Relaxed structures from a DFT study of these cases:
- bis(ethylcyclopentadienyl)ruthenium adsorbed on a full inhibitor layer of butyltrihydroxysilane (bound by Si(nBu)(OH)3 + NH2* → SiC4H11O3* + NH3; 3.4 per nm²) on amorphous Si3N4 with 4.3 NH2 and 4.3 NH per nm²
- the reaction [C4H10O3Si]H* + Ru(EtCp)2 → [C4H10O3Si]Ru(EtCp)* + EtCpH (Ru(EtCp)2 = bis(ethylcyclopentadienyl)ruthenium) at a full inhibitor layer of butyltrihydroxysilane (bound by Si(nBu)(OH)3 + NH2* → SiC4H11O3* + NH3; 3.4 per nm²) on amorphous Si3N4 with 4.3 NH2 and 4.3 NH per nm²
- the reaction N-H* + Ru(EtCp)2 → N-Ru(EtCp)* + EtCpH (Ru(EtCp)2 = bis(ethylcyclopentadienyl)ruthenium) at a full inhibitor layer of butyltrihydroxysilane (bound by Si(nBu)(OH)3 + NH2* → SiC4H11O3* + NH3; 3.4 per nm²) on amorphous Si3N4 with 4.3 NH2 and 4.3 NH per nm²
- bis(ethylcyclopentadienyl)ruthenium adsorbed on a full inhibitor layer of butyltrihydroxysilane (bound by Si(nBu)(OH)3 + NH2* → SiC4H11O3* + NH3; 3.4 per nm²), less one molecule per cell, on amorphous Si3N4 with 4.3 NH2 and 4.3 NH per nm²
- the reaction [C4H10O3Si]H* + Ru(EtCp)2 → [C4H10O3Si]Ru(EtCp)* + EtCpH (Ru(EtCp)2 = bis(ethylcyclopentadienyl)ruthenium) at a full inhibitor layer of butyltrihydroxysilane (bound by Si(nBu)(OH)3 + NH2* → SiC4H11O3* + NH3; 3.4 per nm²), less one molecule per cell, on amorphous Si3N4 with 4.3 NH2 and 4.3 NH per nm²
- the reaction N-H* + Ru(EtCp)2 → N-Ru(EtCp)* + EtCpH (Ru(EtCp)2 = bis(ethylcyclopentadienyl)ruthenium) at a full inhibitor layer of butyltrihydroxysilane (bound by Si(nBu)(OH)3 + NH2* → SiC4H11O3* + NH3; 3.4 per nm²), less one molecule per cell, on amorphous Si3N4 with 4.3 NH2 and 4.3 NH per nm²

They can include metastable forms and reference structures, such as a clean host or a free molecule. Learned potentials proposed many of the starting structures, and made any amorphous part.

A slab (C19H63N43O9RuSi34), relaxed in r2SCAN+rVV10 with the first 39 atoms held:
169
Lattice="10.7284 0 0 0.5929 10.8538 0 0 0 32.5" pbc="T T F"
H 2.188 4.547 6
H 5.754 2.33 6.18
H 10.494 4.261 6.169
H 3.997 7.335 6.398
H 6.981 8.052 6.418
H 3.483 2.948 6.589
H 6.258 10.457 6.727
H 5.228 4.859 6.786
Si 1.007 4.577 6.898
H 1.956 8.568 7.009
H 10.335 1.802 7.179
N 3.734 6.919 7.282
Si 5.192 1.868 7.478
N 3.711 2.662 7.536
N 8.811 6.255 7.483
H 2.967 10.382 7.474
N 5.474 0.144 7.553
H 8.732 0.884 7.606
H 11.187 8.916 7.608
N 0.959 6.191 7.706
Si 7.428 7.49 7.714
N 8.138 0.096 7.828
Si 4.791 5.75 7.882
Si 2.231 7.385 7.867
N 10.335 8.554 8.019
N 1.193 3.546 8.275
Si 10.277 6.88 8.401
N 3.258 10.443 8.433
Si 10.619 2.415 8.501
N 6.178 6.616 8.522
Si 6.697 0.455 8.707
N 6.376 2.136 8.839
Si 2.889 3.427 8.774
Si 9.291 9.658 8.783
Si 8.696 4.95 8.914
N 7.897 8.588 8.904
N 9.094 3.269 8.985
N 3.942 4.813 9.137
N 2.371 7.853 9.543
Si 2.251 0.786 9.618
N 0.534 1.136 9.558
Si 3.485 9.26 9.633
N 9.792 5.97 9.781
Si 7.501 3.024 9.858
N 7.277 4.745 9.898
N 3.056 2.258 9.998
N 4.979 8.63 9.988
Si 6.629 8.938 10.015
Si 6.413 6.196 10.216
N 7.096 10.54 10.342
N 9.641 10.529 10.308
Si 3.936 5.067 10.83
N 3.41 10.551 10.816
Si 10.515 0.277 10.893
Si 1.995 7.052 11.087
N 6.947 7.636 11.142
N 5.007 6.268 11.234
N 2.314 5.328 11.287
Si 10.041 5.751 11.435
N 7.808 2.457 11.47
Si 8.415 10.346 11.505
Si 3.659 2.424 11.607
N 4.629 3.768 11.612
Si 4.794 7.94 11.624
N 0.961 9.691 11.616
N 0.405 7.046 11.712
N 10.521 4.116 11.791
N 3.071 7.975 12.14
N 4.718 1.249 12.251
N 10.473 1.36 12.266
Si 9.422 2.779 12.282
Si 1.422 4.25 12.35
N 8.986 8.849 12.306
Si 4.347 10.702 12.292
Si 10.65 8.55 12.369
H 5.14 3.931 12.49
N 8.735 6.045 12.498
Si 7.933 7.524 12.525
Si 6.425 1.792 12.631
N 2.216 2.694 12.605
N 5.196 9.269 12.677
Si 2.149 9.341 12.817
N 7.27 0.306 12.895
Si 1.242 1.378 13.248
H 8.524 5.311 13.167
H 6.072 9.396 13.161
N 2.893 10.818 13.32
H 7.647 0.047 13.797
N 6.219 2.939 13.833
H 3.368 6.93 13.772
N 9.091 3.267 13.917
O 1.383 4.927 13.855
O 7.109 7.635 13.926
N 0.878 8.681 13.862
H 3.178 3.25 13.994
H 7.111 3.401 14.001
H 9.921 3.689 14.326
H 1.082 7.81 14.347
H 8.803 2.517 14.543
O 3.569 3.823 14.706
O 3.383 6.533 14.666
O 0.814 1.713 14.782
Si 2.588 5.146 14.951
H 9.566 8.868 15.25
H 1.158 9.652 15.376
Si 7.573 7.822 15.489
H 8.009 5.612 15.586
O 8.693 9.025 15.637
Ru 5.234 2.819 15.67
O 9.296 0.873 15.759
O 8.328 6.439 15.96
H 8.813 0.104 16.089
Si 0.194 0.878 16.061
H 5.659 9.191 16.057
H 6.493 0.346 16.248
O 1.323 10.204 16.173
H 10.92 6.423 16.251
H 5.35 7.503 16.329
C 6.102 8.284 16.492
C 6.07 1.223 16.72
C 1.95 5.219 16.67
H 1.599 7.352 16.757
H 3.891 0.674 16.918
H 7.806 2.628 16.887
H 1.418 4.288 16.887
C 1.044 6.425 16.941
C 4.682 1.391 17.096
C 6.757 2.427 17.051
H 1.731 2.142 17.326
H 2.808 5.243 17.355
C 0.744 1.753 17.6
C 5.792 3.343 17.626
H 6.94 5.133 17.609
C 4.532 2.668 17.712
H 10.852 2.639 17.786
H 3.649 7.756 17.768
H 5.232 5.366 17.936
H 9.634 7.855 18.026
C 6.382 8.489 17.987
H 3.619 3.089 18.107
C 6.084 4.71 18.142
H 7.174 9.235 18.111
H 8.792 1.17 18.318
C 0.512 6.444 18.37
H 6.778 7.558 18.411
H 4.819 9.901 18.41
H 10.587 5.577 18.523
H 11.153 8.59 18.532
H 1.694 10.727 18.625
C 10.496 7.731 18.686
H 9.783 10.347 18.694
C 4.001 7.95 18.783
C 5.162 8.936 18.794
C 0.873 0.911 18.887
C 9.083 0.493 19.122
H 1.354 6.322 19.061
H 4.288 6.996 19.233
H 3.152 8.339 19.351
H 1.73 1.274 19.463
C 6.378 4.692 19.645
H 10.138 7.755 19.718
H 8.254 0.463 19.832
C 10.371 0.95 19.793
H 5.475 9.118 19.827
H 7.234 4.051 19.862
H 6.603 5.696 20.01
H 10.24 1.973 20.166
H 5.524 4.307 20.206
H 10.569 0.328 20.671

A slab (C12H55N43O9Si34), relaxed in r2SCAN+rVV10 with the first 39 atoms held:
153
Lattice="10.7284 0 0 0.5929 10.8538 0 0 0 27.5" pbc="T T F"
H 2.188 4.547 6
H 5.754 2.33 6.18
H 10.494 4.261 6.169
H 3.997 7.335 6.398
H 6.981 8.052 6.417
H 3.483 2.948 6.589
H 6.258 10.457 6.727
H 5.228 4.859 6.786
Si 1.007 4.577 6.898
H 1.956 8.568 7.009
H 10.335 1.802 7.178
N 3.734 6.919 7.282
Si 5.192 1.868 7.478
N 3.711 2.662 7.536
N 8.811 6.255 7.483
H 2.967 10.382 7.474
N 5.474 0.144 7.553
H 8.732 0.884 7.605
H 11.187 8.916 7.608
N 0.959 6.191 7.706
Si 7.428 7.49 7.714
N 8.138 0.096 7.828
Si 4.791 5.75 7.882
Si 2.231 7.385 7.867
N 10.335 8.554 8.019
N 1.193 3.546 8.275
Si 10.277 6.88 8.401
N 3.258 10.443 8.433
Si 10.619 2.415 8.501
N 6.178 6.616 8.522
Si 6.697 0.455 8.707
N 6.376 2.136 8.839
Si 2.889 3.427 8.774
Si 9.291 9.658 8.783
Si 8.696 4.95 8.914
N 7.897 8.588 8.904
N 9.094 3.269 8.985
N 3.942 4.813 9.137
N 2.371 7.853 9.543
Si 2.264 0.795 9.618
N 0.544 1.138 9.557
Si 3.48 9.263 9.63
Si 7.493 3.029 9.847
N 9.804 5.962 9.783
N 7.278 4.746 9.9
N 3.089 2.257 9.991
N 4.977 8.641 10.001
Si 6.633 8.932 10.025
Si 6.414 6.199 10.211
N 7.101 10.538 10.338
N 9.645 10.525 10.31
Si 3.917 5.083 10.824
N 3.415 10.553 10.816
Si 10.523 0.273 10.892
Si 1.967 7.06 11.101
N 6.98 7.614 11.109
N 5.002 6.275 11.229
N 2.295 5.337 11.285
Si 10.036 5.752 11.446
N 7.774 2.466 11.47
Si 8.421 10.348 11.505
Si 3.652 2.443 11.622
N 4.632 3.789 11.614
Si 4.756 7.939 11.613
N 0.963 9.686 11.619
N 11.109 7.061 11.745
N 10.509 4.113 11.807
N 4.73 1.262 12.243
N 3.055 7.965 12.162
N 10.472 1.358 12.257
Si 9.417 2.768 12.28
N 8.96 8.858 12.338
Si 4.366 10.708 12.276
Si 1.426 4.235 12.358
Si 10.635 8.574 12.413
N 2.199 2.688 12.545
H 5.032 4.044 12.512
N 8.731 6.045 12.511
Si 7.907 7.525 12.527
Si 6.437 1.779 12.584
N 5.256 9.281 12.613
Si 2.149 9.354 12.829
N 7.375 0.381 12.894
H 8.356 5.23 12.991
Si 1.261 1.398 13.217
N 2.919 10.829 13.322
H 5.692 9.147 13.514
H 3.498 6.663 13.705
H 7.919 10.699 13.749
N 6.166 2.797 13.916
N 9.004 3.266 13.884
O 1.376 4.891 13.867
O 7.047 7.588 13.91
N 0.873 8.762 13.884
H 6.749 3.557 14.235
H 5.267 2.802 14.379
H 9.839 3.519 14.403
O 3.744 5.998 14.377
H 8.483 2.609 14.451
H 0.988 7.954 14.488
O 0.777 1.778 14.721
H 9.177 5.825 14.766
Si 2.497 5.137 15.039
H 5.402 5.649 15.038
O 6.305 5.52 15.387
Si 7.273 6.829 15.368
H 1.11 9.879 15.416
O 3.263 3.783 15.515
O 8.827 6.334 15.507
H 8.348 9.457 15.732
H 2.805 3.138 16.079
Si 0.677 1.132 16.219
O 1.413 10.37 16.209
H 9.012 1.457 16.303
H 0.565 5.971 16.29
H 1.884 7.117 16.331
C 1.651 6.047 16.422
H 5.958 8.527 16.428
H 10.058 3.835 16.656
C 6.937 8.095 16.672
C 8.013 9.199 16.746
C 9.826 1.689 17.005
H 7.665 3.541 17.029
O 1.954 1.75 17.073
H 9.633 7.86 17.215
H 7.578 10.114 17.165
H 2.609 1.108 17.356
H 10.025 9.548 17.412
C 9.738 3.152 17.454
H 6.808 7.617 17.646
C 9.236 8.811 17.58
C 2.022 5.586 17.837
H 9.643 1.04 17.87
C 8.331 3.543 17.9
H 1.812 4.515 17.943
H 8.683 5.676 17.926
H 3.101 5.695 18
H 10.441 3.312 18.279
H 7.951 2.772 18.581
C 8.278 4.903 18.581
H 10.914 6.268 18.701
H 7.253 5.18 18.837
H 1.496 7.42 18.824
C 1.258 6.353 18.908
C 8.946 8.717 19.073
H 8.212 7.942 19.304
H 8.867 4.904 19.503
H 8.558 9.665 19.457
H 9.853 8.477 19.632
C 1.548 5.857 20.317
H 1.28 4.802 20.42
H 2.609 5.952 20.56
H 0.983 6.418 21.065

A slab (C26H73N43O9RuSi34), relaxed in r2SCAN+rVV10 with the first 39 atoms held:
186
Lattice="10.7284 0 0 0.5929 10.8538 0 0 0 32.5" pbc="T T F"
H 2.188 4.547 6
H 5.754 2.33 6.18
H 10.494 4.261 6.169
H 3.997 7.335 6.398
H 6.981 8.052 6.418
H 3.483 2.948 6.589
H 6.258 10.457 6.727
H 5.228 4.859 6.786
Si 1.007 4.577 6.898
H 1.956 8.568 7.009
H 10.335 1.802 7.179
N 3.734 6.919 7.282
Si 5.192 1.868 7.478
N 3.711 2.662 7.536
N 8.811 6.255 7.483
H 2.967 10.382 7.474
N 5.474 0.144 7.553
H 8.732 0.884 7.606
H 11.187 8.916 7.608
N 0.959 6.191 7.706
Si 7.428 7.49 7.714
N 8.138 0.096 7.828
Si 4.791 5.75 7.882
Si 2.231 7.385 7.867
N 10.335 8.554 8.019
N 1.193 3.546 8.275
Si 10.277 6.88 8.401
N 3.258 10.443 8.433
Si 10.619 2.415 8.501
N 6.178 6.616 8.522
Si 6.697 0.455 8.707
N 6.376 2.136 8.839
Si 2.889 3.427 8.774
Si 9.291 9.658 8.783
Si 8.696 4.95 8.914
N 7.897 8.588 8.904
N 9.094 3.269 8.985
N 3.942 4.813 9.137
N 2.371 7.853 9.543
Si 2.265 0.795 9.618
N 0.545 1.136 9.553
Si 3.48 9.263 9.631
Si 7.492 3.029 9.846
N 9.806 5.959 9.782
N 7.278 4.746 9.899
N 3.092 2.256 9.989
N 4.977 8.641 10.006
Si 6.634 8.93 10.027
Si 6.413 6.199 10.212
N 7.1 10.537 10.339
N 9.644 10.526 10.309
Si 3.917 5.084 10.824
N 3.417 10.554 10.817
Si 10.524 0.273 10.888
Si 1.968 7.063 11.104
N 6.985 7.61 11.108
N 5.001 6.278 11.231
N 2.297 5.34 11.291
Si 10.041 5.75 11.444
N 7.773 2.465 11.467
Si 8.42 10.349 11.505
Si 3.654 2.444 11.619
N 4.639 3.788 11.609
Si 4.748 7.941 11.617
N 0.964 9.685 11.608
N 11.108 7.063 11.742
N 10.514 4.114 11.812
N 4.73 1.262 12.242
N 10.475 1.359 12.249
N 3.052 7.968 12.167
Si 9.418 2.765 12.275
N 8.957 8.858 12.337
Si 4.365 10.709 12.28
Si 1.429 4.239 12.367
Si 10.632 8.577 12.405
N 2.205 2.695 12.541
H 5.025 4.049 12.511
N 8.736 6.041 12.509
Si 7.911 7.519 12.524
Si 6.437 1.779 12.581
N 5.259 9.28 12.618
Si 2.143 9.36 12.83
N 7.376 0.383 12.894
H 8.369 5.226 12.996
Si 1.261 1.408 13.219
N 2.916 10.831 13.324
H 5.681 9.146 13.527
H 3.594 6.546 13.719
H 7.92 10.701 13.749
N 6.163 2.791 13.92
N 8.995 3.257 13.877
O 1.382 4.903 13.878
O 7.064 7.56 13.92
N 0.857 8.779 13.876
H 6.746 3.546 14.248
H 8.467 2.589 14.426
H 5.255 2.794 14.368
H 9.836 3.473 14.403
O 3.829 5.844 14.351
H 0.964 7.988 14.501
O 0.772 1.817 14.701
H 9.281 5.855 14.749
Si 2.532 5.066 15.037
H 5.488 5.606 15.059
O 6.383 5.501 15.441
Si 7.351 6.812 15.37
H 0.928 10.013 15.367
O 3.189 3.677 15.535
O 8.915 6.344 15.496
H 3.737 1.097 15.643
H 5.21 0.114 15.675
H 8.415 9.428 15.674
H 2.723 3.017 16.118
H 1.866 7.147 16.148
Si 0.718 1.235 16.241
O 1.182 10.46 16.2
C 4.361 0.479 16.284
H 9.044 1.759 16.357
H 10.114 4.036 16.424
C 1.855 6.087 16.437
H 6.03 8.459 16.458
H 3.513 9.546 16.455
H 0.804 5.844 16.629
C 7.034 8.075 16.672
C 8.058 9.227 16.694
H 4.975 3.175 16.798
O 2.031 1.768 17.009
C 9.904 1.955 17.012
C 4.199 10.213 16.96
H 7.575 10.151 17.034
H 6.511 2.412 17.119
C 10 3.447 17.341
H 9.709 7.993 17.308
H 7.95 4.068 17.435
H 10.037 9.702 17.371
C 4.84 1.195 17.535
C 5.493 2.537 17.516
H 3.742 6.109 17.51
C 9.269 8.956 17.585
C 2.679 5.919 17.718
H 6.957 7.603 17.657
H 9.68 1.393 17.929
H 10.921 3.638 17.908
H 2.628 4.873 18.047
C 8.8 3.977 18.118
H 9.348 6.067 18.058
C 4.83 9.92 18.19
H 2.294 7.873 18.536
C 5.003 0.225 18.551
Ru 2.895 0.669 18.605
H 6.002 4.224 18.769
C 9.06 5.315 18.793
H 4.746 9.007 18.76
C 5.544 3.238 18.866
H 8.512 3.235 18.873
C 2.22 6.825 18.855
H 1.156 6.644 19.046
C 8.936 8.98 19.072
H 0.799 10.441 19.138
H 0.529 2.268 19.263
H 4.532 3.366 19.255
H 8.174 5.68 19.319
H 8.134 8.283 19.329
H 8.615 9.98 19.381
H 5.582 0.342 19.455
H 9.869 5.233 19.527
C 1.009 0.119 19.625
H 6.124 2.677 19.604
C 1.168 1.536 19.727
H 9.802 8.705 19.68
H 4.078 6.845 19.986
C 3.022 6.595 20.13
C 2.714 10.396 20.303
H 2.981 5.544 20.426
H 2.895 9.339 20.42
C 2.343 1.838 20.451
H 2.701 2.822 20.711
C 2.955 0.593 20.816
H 5.634 9.513 20.879
H 2.645 7.184 20.969
H 4.913 1.151 21.434
C 4.131 0.447 21.733
C 5.282 9.888 21.841
H 4.525 9.193 22.21
H 6.123 9.86 22.535
H 3.807 0.777 22.728

A slab (C19H63N43O9RuSi34), relaxed in r2SCAN+rVV10 with the first 39 atoms held:
169
Lattice="10.7284 0 0 0.5929 10.8538 0 0 0 32.5" pbc="T T F"
H 2.188 4.547 6
H 5.754 2.33 6.18
H 10.494 4.261 6.169
H 3.997 7.335 6.398
H 6.981 8.052 6.418
H 3.483 2.948 6.589
H 6.258 10.457 6.727
H 5.228 4.859 6.786
Si 1.007 4.577 6.898
H 1.956 8.568 7.009
H 10.335 1.802 7.179
N 3.734 6.919 7.282
Si 5.192 1.868 7.478
N 3.711 2.662 7.536
N 8.811 6.255 7.483
H 2.967 10.382 7.474
N 5.474 0.144 7.553
H 8.732 0.884 7.606
H 11.187 8.916 7.608
N 0.959 6.191 7.706
Si 7.428 7.49 7.714
N 8.138 0.096 7.828
Si 4.791 5.75 7.882
Si 2.231 7.385 7.867
N 10.335 8.554 8.019
N 1.193 3.546 8.275
Si 10.277 6.88 8.401
N 3.258 10.443 8.433
Si 10.619 2.415 8.501
N 6.178 6.616 8.522
Si 6.697 0.455 8.707
N 6.376 2.136 8.839
Si 2.889 3.427 8.774
Si 9.291 9.658 8.783
Si 8.696 4.95 8.914
N 7.897 8.588 8.904
N 9.094 3.269 8.985
N 3.942 4.813 9.137
N 2.371 7.853 9.543
Si 2.262 0.793 9.618
N 0.542 1.137 9.558
Si 3.481 9.262 9.63
Si 7.491 3.032 9.846
N 9.805 5.962 9.781
N 7.274 4.745 9.89
N 3.091 2.255 9.989
N 4.977 8.641 10.001
Si 6.634 8.932 10.025
Si 6.416 6.199 10.213
N 7.1 10.538 10.339
N 9.642 10.521 10.312
Si 3.917 5.083 10.824
N 3.415 10.551 10.816
Si 10.517 0.275 10.894
Si 1.966 7.062 11.1
N 6.978 7.617 11.114
N 5.002 6.276 11.228
N 2.294 5.338 11.289
Si 10.035 5.753 11.443
N 7.771 2.481 11.476
Si 8.419 10.34 11.508
Si 3.652 2.441 11.619
N 4.633 3.788 11.614
Si 4.76 7.94 11.613
N 0.957 9.689 11.623
N 11.11 7.062 11.746
N 10.508 4.115 11.808
N 4.731 1.261 12.24
N 3.055 7.967 12.161
N 10.463 1.365 12.255
Si 9.411 2.777 12.281
Si 4.366 10.708 12.278
Si 1.423 4.231 12.357
Si 10.632 8.572 12.42
N 8.955 8.854 12.351
N 2.197 2.686 12.535
H 5.018 4.05 12.516
N 8.71 6.028 12.477
Si 7.908 7.51 12.532
Si 6.436 1.781 12.579
N 5.256 9.28 12.618
Si 2.147 9.358 12.829
N 7.373 0.384 12.888
H 8.488 5.263 13.105
Si 1.257 1.398 13.211
N 2.917 10.831 13.32
H 5.695 9.152 13.519
H 3.475 6.687 13.614
H 7.932 10.716 13.752
N 6.177 2.787 13.925
N 9.022 3.269 13.911
O 1.372 4.87 13.877
O 7.053 7.549 13.923
N 0.876 8.765 13.887
H 6.724 3.59 14.195
O 3.746 6.004 14.262
H 8.443 2.614 14.427
H 5.272 2.801 14.379
H 9.897 3.353 14.424
H 1 7.963 14.497
O 0.763 1.785 14.706
H 5.321 5.641 14.947
Si 2.548 5.13 14.986
H 8.928 5.395 15.126
O 3.358 3.791 15.43
O 6.192 5.493 15.37
Si 7.189 6.78 15.38
H 1.146 9.961 15.419
H 7.855 9.583 15.533
O 8.704 6.199 15.615
H 2.911 3.084 15.945
H 0.842 6.493 16.148
Si 0.812 1.2 16.24
H 2.964 7.904 16.169
O 1.449 10.429 16.221
H 9.161 1.827 16.434
C 1.82 6.073 16.42
H 5.753 8.356 16.468
C 6.797 8.067 16.65
C 7.708 9.307 16.584
H 6.384 2.283 16.917
H 9.514 8.168 16.878
H 9.753 9.897 16.913
O 2.097 1.854 16.97
H 10.711 3.881 16.997
C 2.743 7.176 16.959
H 4.747 1.657 17.145
C 10.012 1.817 17.126
H 7.211 10.163 17.055
H 1.613 5.364 17.235
H 3.716 6.742 17.231
C 9.075 9.104 17.238
H 8.268 4.005 17.342
H 4.931 4.169 17.484
C 5.594 2.127 17.652
C 10.214 3.213 17.711
H 6.806 7.629 17.653
H 1.227 8.403 17.835
H 9.731 1.121 17.925
H 3.339 9.72 17.923
H 9.642 5.938 18.121
C 8.939 3.893 18.201
C 2.159 7.925 18.151
C 5.177 3.453 18.274
H 5.97 1.431 18.406
Ru 2.04 2.889 18.679
H 10.856 3.165 18.651
C 3.109 8.983 18.696
H 6.019 3.888 18.827
C 9.189 5.251 18.838
C 9.011 9.099 18.76
H 8.431 3.222 18.905
H 1.89 7.209 18.939
H 4.048 8.535 19.035
H 8.354 8.312 19.139
H 8.63 10.054 19.134
C 4.021 3.349 19.213
H 3.212 5.445 19.199
H 8.257 5.702 19.185
H 9.998 8.937 19.198
H 2.668 9.518 19.541
C 3.146 4.439 19.589
H 9.859 5.165 19.699
H 3.956 1.192 19.835
C 3.556 2.192 19.921
C 2.196 3.974 20.541
C 2.421 2.577 20.724
H 1.405 4.556 20.988
H 1.84 1.919 21.353
